Crystal record: ZnSc4As4S (R3m)

ZnSc4As4S was derived from ZnGa4As4S (R3m; itself a constructed crystal) by replacing Ga by Sc.

HSE06: hybrid DFT (VASP), gave the structure
r2SCAN: meta-GGA DFT (VASP), relaxed for itself
PET-OMAD-S: machine-learned potential, relaxed for itself
PBEsol: plane-wave DFT (VASP), relaxed for itself

Computing times, on virtual CPUs of a shared Intel Xeon server
Method | k-points | One run
HSE06 (VASP) | 3×3×3 | 8.1 min on 16 CPUs
PBEsol (VASP) | 8×8×8 | 4.8 min on 2 CPUs
r2SCAN (VASP) | 8×8×8 | 4.5 min on 12 CPUs
PET-OMAD-S | n/a | under 1 s on 1 CPU
One run is the wall time to compute the 10-atom cell from scratch, at fixed geometry with those k-points, plus any analysis of its bands, orbitals and charges, which differs between methods. Semilocal runs correct the energies, forces and stresses of HSE06 (VASP) for a coarse k-mesh, and a single run's time leaves them out.

The formation energy's elemental references include the S8 molecule. The HSE06 k-mesh is coarse, which can put its gap about 0.1 eV off.

Trigonal, R3m (No. 160, hexagonal axes), with a = 4.213 Å, c = 52.367 Å
S 3a (0, 0, 0.6521)
Zn 3a (0, 0, 0.0003)
Sc 3a (0, 0, 0.8003), 3a (0, 0, 0.6051), 3a (0, 0, 0.3978), 3a (0, 0, 0.2027)
As 3a (0, 0, 0.8510), 3a (0, 0, 0.4486), 3a (0, 0, 0.2534), 3a (0, 0, 0.0464)

Zn has 1 As at 2.41 and 3 S at 2.55 Å.

At 0 K, PET-OMAD-S finds a vibration that is very soft or unstable.

Band gap (eV): HSE06 gives 2.07, r2SCAN gives 1.56, PBEsol gives 1.11
Formation energy (eV/atom): HSE06 gives −1.037, r2SCAN gives −1.047, PET-OMAD-S gives −0.802, PBEsol gives −0.782
Volume per atom (Å³): HSE06 gives 26.83, r2SCAN gives 26.74, PET-OMAD-S gives 25.93, PBEsol gives 26.00
Harmonic-mean electron mass (m_e): r2SCAN gives 3.913, PBEsol gives 3.320
Harmonic-mean hole mass (m_e): r2SCAN gives 2.14, PBEsol gives 2.02

In HSE06 the gap is direct.